Relaxed surfaces of Cd4MnTe5 (I-4)

Miller indices refer to the conventional cell with roughly a = 10.3 Å, c = 6.5 Å. A slab's termination, or an adsorbate's site, needn't be the most stable one. Unless it was free, the lattice is the bulk crystal's, which may come from another functional.

A (110) slab (16 Cd, 4 Mn and 20 Te atoms), relaxed in r2SCAN+rVV10:
40
Lattice="6.4706 0 0 0 14.4668 0 0 0 30.3162" pbc="T T F"
Te 1.398 11.018 7.838
Cd 3.174 9.26 8.716
Te 1.417 0.905 9.258
Cd 2.696 12.958 9.377
Te 5.109 7.624 9.458
Cd 6.434 10.027 10.136
Te 1.638 5.242 10.584
Cd 2.853 2.773 10.718
Te 4.941 12.344 10.905
Mn 0.048 0.072 11.44
Mn 3.354 7.114 11.531
Te 1.801 9.328 12.202
Te 5.03 2.172 12.328
Cd 0.18 4.517 12.843
Cd 3.286 11.567 13.096
Te 1.612 13.795 13.584
Te 4.876 6.527 13.705
Cd 0.091 8.686 14.368
Cd 3.336 1.404 14.471
Te 1.707 3.63 15.087
Te 4.943 10.836 15.229
Cd 0.101 13.062 15.845
Cd 3.326 5.781 15.948
Te 1.641 7.939 16.61
Te 4.847 0.671 16.731
Cd 0.05 2.899 17.219
Cd 3.415 9.949 17.472
Te 1.794 12.295 17.988
Te 5.036 5.139 18.113
Mn 0.118 7.353 18.785
Mn 3.283 14.395 18.875
Te 1.706 2.124 19.411
Cd 6.087 11.694 19.597
Te 4.873 9.225 19.731
Cd 3.198 4.441 20.18
Cd 5.931 1.509 20.938
Te 1.874 6.843 20.858
Te 4.652 13.563 21.057
Cd 6.41 5.209 21.603
Te 4.632 3.449 22.478

A (121) slab (24 Cd, 6 Mn and 30 Te atoms), relaxed in r2SCAN+rVV10 with the first 20 atoms held:
60
Lattice="12.1043 0 0 5.1862 14.9753 0 0 0 24.9379" pbc="T T F"
Cd 6.046 0.688 10.925
Cd 8.639 8.175 10.925
Te 8.717 5.358 11.108
Te 11.31 12.845 11.108
Mn 11.238 4.494 11.657
Mn 13.832 11.981 11.657
Te 11.237 1.779 11.848
Te 13.83 9.266 11.848
Cd 1.729 0.817 12.394
Cd 4.322 8.305 12.394
Te 4.321 5.492 12.591
Te 6.915 12.98 12.591
Cd 6.934 4.596 13.159
Cd 9.527 12.084 13.159
Te 6.86 1.783 13.395
Te 9.453 9.271 13.395
Cd 9.495 0.892 13.886
Cd 12.088 8.38 13.886
Te 12.087 5.561 14.012
Te 14.68 13.049 14.012
Te 11.987 1.093 7.134
Te 14.58 8.58 7.134
Te 5.05 5.029 7.818
Te 7.643 12.516 7.818
Cd 12.654 3.316 8.381
Cd 15.247 10.804 8.381
Mn 1.996 0.057 8.477
Mn 4.589 7.545 8.477
Te 7.541 1.348 8.592
Te 10.134 8.835 8.592
Cd 7.245 4.015 9.184
Cd 9.838 11.502 9.184
Cd 10.146 0.918 9.369
Cd 12.739 8.406 9.369
Te 13.01 5.492 9.843
Te 15.603 12.979 9.843
Cd 3.579 4.43 10.137
Cd 6.172 11.918 10.137
Te 3.384 1.567 10.197
Te 5.977 9.055 10.197
Te 2.78 1.863 14.761
Cd 2.588 4.686 14.785
Te 5.373 9.351 14.761
Cd 5.181 12.174 14.785
Mn 5.314 1.025 15.574
Cd 10.106 4.332 15.575
Te 7.732 5.762 15.593
Mn 7.907 8.512 15.574
Cd 12.699 11.82 15.575
Te 10.325 13.25 15.593
Cd 0.671 0.772 16.193
Cd 3.265 8.26 16.193
Te 10.213 1.765 16.472
Te 12.807 9.253 16.472
Cd 5.692 4.334 17.032
Cd 8.285 11.822 17.032
Te 3.294 5.714 17.258
Te 5.887 13.202 17.258
Te 6.202 1.848 17.862
Te 8.795 9.336 17.862
